Relaxed structures from a DFT study of CuO (P42/mmc)

They can include metastable forms and reference structures, such as a clean host or a free molecule. Learned potentials proposed many of the starting structures, and made any amorphous part.

A crystal (CuO), relaxed in rev-vdW-DF2:
{"group": "P4_2/mmc", "cell": {"a": 2.923, "c": 5.145}, "sites": [["Cu", "2c", 0, 0.5, 0], ["O", "2f", 0.5, 0.5, 0.25]]}
